Relaxed surfaces of BaAuSi (Immm)

Miller indices refer to the conventional cell with roughly a = 4.5 Å, b = 7.7 Å, c = 9.7 Å. A slab's termination, or an adsorbate's site, needn't be the most stable one. Unless it was free, the lattice is the bulk crystal's, which may come from another functional.

A (011) slab with Au4Ba2 beyond the crystal's formula (6 Au, 4 Ba and 2 Si atoms), relaxed in r2SCAN:
12
Lattice="4.4553 0 0 2.2277 6.1803 0 0 0 25.9955" pbc="T T F"
Au 4.455 3.697 8.11
Ba 2.228 6.06 8.609
Au 2.228 2.308 9.066
Au 2.228 0.415 11.254
Ba 4.455 3.207 11.408
Si 2.228 5.916 12.05
Si 2.228 4.523 13.946
Ba 2.228 1.051 14.587
Au 4.455 3.844 14.741
Au 4.455 1.951 16.929
Ba 2.228 4.379 17.387
Au 2.228 0.561 17.886

A (011) slab (4 Au, 4 Ba and 4 Si atoms), relaxed in r2SCAN:
12
Lattice="4.4553 0 0 2.2277 6.1803 0 0 0 25.3287" pbc="T T F"
Ba 2.228 1.776 8.072
Au 2.228 5.211 8.148
Si 4.455 4.503 8.615
Si 4.455 3.104 10.519
Ba 2.228 5.867 11.35
Au 2.228 2.34 11.409
Au 2.228 0.499 13.92
Ba 4.455 3.152 13.979
Si 2.228 5.916 14.809
Si 2.228 4.517 16.714
Au 4.455 3.809 17.181
Ba 2.228 1.063 17.257

A (011) slab with Au4Ba2 beyond the crystal's formula (10 Au, 8 Ba and 6 Si atoms), relaxed in r2SCAN:
24
Lattice="4.4553 0 0 0 12.3605 0 0 0 25.3287" pbc="T T F"
Au 2.228 5.705 7.769
Ba 0 8.141 7.898
Au 0 11.552 8.168
Ba 2.228 2.026 8.292
Si 2.228 10.876 8.649
Au 0 4.491 8.874
Si 2.228 9.314 10.413
Si 0 2.926 10.753
Ba 2.228 5.808 11.138
Au 0 8.53 11.284
Ba 0 12.031 11.417
Au 2.228 2.287 11.692
Au 0 6.732 13.637
Ba 2.228 9.349 13.912
Au 2.228 0.49 14.045
Ba 0 3.211 14.191
Si 2.228 6.093 14.576
Si 0 12.066 14.915
Au 2.228 4.528 16.455
Si 0 10.504 16.679
Ba 0 6.993 17.037
Au 2.228 9.828 17.161
Ba 2.228 0.879 17.431
Au 0 3.315 17.56

A (011) slab with Au2Ba2 beyond the crystal's formula (6 Au, 6 Ba and 4 Si atoms), relaxed in r2SCAN:
16
Lattice="4.4553 0 0 2.2277 6.1803 0 0 0 30.5861" pbc="T T F"
Ba 2.228 6.108 8.06
Au 2.228 2.459 8.336
Au 2.228 0.391 10.492
Ba 4.455 3.198 10.714
Si 2.228 5.923 11.369
Si 2.228 4.444 13.201
Ba 2.228 1.052 13.906
Au 4.455 3.779 14.099
Au 4.455 1.899 16.487
Ba 2.228 4.626 16.68
Si 2.228 1.235 17.385
Si 4.455 5.935 19.217
Ba 4.455 2.481 19.872
Au 2.228 5.287 20.094
Au 2.228 3.22 22.25
Ba 4.455 5.751 22.526

A (011) slab with Ba2Si4 beyond the crystal's formula (6 Au, 8 Ba and 10 Si atoms), relaxed in r2SCAN:
24
Lattice="6.5695 0 0 -3.0216 8.3828 0 0 0 25.3287" pbc="T T F"
Si 2.847 8.112 7.886
Ba -0.495 6.955 7.999
Ba 0.997 2.663 8.059
Au 4.145 3.848 8.228
Si 4.366 1.393 8.713
Si 2.761 5.882 8.733
Si 2.846 1.082 10.527
Si 1.308 5.141 10.474
Au 0.078 7.121 11.296
Ba 3.259 8.269 11.319
Ba 4.755 4.098 11.368
Au 1.397 2.875 11.49
Au -0.237 2.279 13.838
Ba 2.975 1.056 13.961
Ba 1.449 5.268 14.009
Au -1.939 6.416 14.033
Si 4.883 4.073 14.802
Si 6.421 0.013 14.855
Si 3.364 3.761 16.616
Si 1.947 7.655 16.596
Au 3.585 1.306 17.101
Ba 0.163 2.491 17.27
Ba -1.367 6.582 17.33
Si 1.861 5.425 17.442

A (011) slab with Au2Ba4 beyond the crystal's formula (10 Au, 12 Ba and 8 Si atoms), relaxed in r2SCAN:
30
Lattice="4.4553 0 0 0 12.3605 0 0 0 30.5861" pbc="T T F"
Ba 0 0.268 8.025
Ba 2.228 5.955 8.09
Au 2.228 2.634 8.396
Au 0 6.599 10.449
Au 2.228 0.385 10.476
Ba 2.228 9.364 10.687
Ba 0 3.24 10.801
Si 0 12.106 11.329
Si 2.228 5.948 11.392
Si 0 10.614 13.142
Si 2.228 4.447 13.233
Ba 2.228 1.054 13.914
Ba 0 7.234 13.886
Au 0 3.78 14.143
Au 2.228 9.965 14.061
Au 2.228 8.079 16.444
Au 0 1.893 16.525
Ba 2.228 4.625 16.7
Ba 0 10.805 16.672
Si 2.228 1.244 17.444
Si 0 7.411 17.353
Si 0 5.911 19.194
Si 2.228 12.113 19.257
Ba 2.228 8.618 19.785
Ba 0 2.495 19.899
Au 2.228 5.26 20.138
Au 0 11.473 20.11
Au 0 9.225 22.19
Ba 0 5.903 22.496
Ba 2.228 11.59 22.561
